Relaxed surfaces of ZnCa7Mn16As16 (P3m1)

Miller indices refer to the conventional cell with roughly a = 8.4 Å, c = 13.9 Å. A slab's termination, or an adsorbate's site, needn't be the most stable one. Unless it was free, the lattice is the bulk crystal's, which may come from another functional.

A (10-11) slab (32 As, 14 Ca, 32 Mn and 2 Zn atoms), relaxed in r2SCAN with the first 40 atoms held:
80
Lattice="8.4344 0 0 4.2172 15.7282 0 0 0 26.5883" pbc="T T F"
Mn 4.217 0.13 10.719
Mn 8.434 0.073 10.734
Mn 6.316 7.974 10.759
Mn 10.552 7.974 10.759
As 4.217 6.629 11.422
As 8.434 6.651 11.434
As 6.358 14.478 11.435
As 10.511 14.478 11.435
Ca 2.106 4.515 11.69
Ca 6.329 4.515 11.69
Ca 4.217 12.265 11.66
As 4.217 2.332 11.919
As 8.434 2.283 11.893
As 6.331 10.198 11.916
As 10.538 10.198 11.916
Zn 8.434 13.167 12.102
Mn 2.127 1.006 12.609
Mn 6.307 1.006 12.609
Mn 4.217 8.868 12.596
Mn 8.434 8.916 12.585
Mn 4.217 6.285 13.979
Mn 8.434 6.275 13.986
Mn 6.291 14.135 14.006
Mn 10.577 14.135 14.006
As 8.434 12.808 14.62
As 2.109 4.955 14.668
As 6.326 4.955 14.668
As 4.217 12.806 14.661
Ca 4.217 2.834 14.931
Ca 8.434 2.822 14.92
Ca 6.301 10.588 14.857
Ca 10.568 10.588 14.857
As 2.109 0.636 15.152
As 6.325 0.636 15.152
As 4.217 8.498 15.158
As 8.434 8.5 15.153
Mn 4.217 15.053 15.84
Mn 8.434 15.053 15.816
Mn 2.137 7.197 15.862
Mn 6.298 7.197 15.862
Mn 8.434 9.581 7.836
Mn 2.104 1.691 7.871
Mn 6.33 1.691 7.871
Mn 4.217 9.56 7.892
As 4.217 0.405 8.15
As 8.434 0.381 8.175
As 6.33 8.274 8.169
As 10.538 8.274 8.169
Ca 4.217 6.14 8.5
Ca 8.434 6.146 8.52
Ca 6.352 13.936 8.488
Ca 10.517 13.936 8.488
As 2.106 4.02 8.657
As 6.328 4.02 8.657
As 4.217 11.893 8.671
As 8.434 11.887 8.675
Mn 4.217 2.745 9.346
Mn 8.434 2.735 9.343
Mn 6.351 10.612 9.378
Mn 10.518 10.612 9.378
Mn 2.099 4.533 17.247
Mn 6.335 4.533 17.247
Mn 8.434 12.331 17.188
Mn 4.217 12.455 17.197
Zn 4.217 9.715 17.333
As 4.217 3.247 17.935
As 8.434 3.203 17.916
As 6.29 11.058 17.92
As 10.579 11.058 17.92
Ca 2.122 1.167 18.074
Ca 6.312 1.167 18.074
Ca 8.434 8.907 18.093
As 2.088 6.841 18.404
As 6.347 6.841 18.404
As 8.434 14.638 18.388
As 4.217 14.712 18.427
Mn 8.434 5.532 18.743
Mn 4.217 5.634 18.687
Mn 6.309 13.389 18.731
Mn 10.56 13.389 18.731
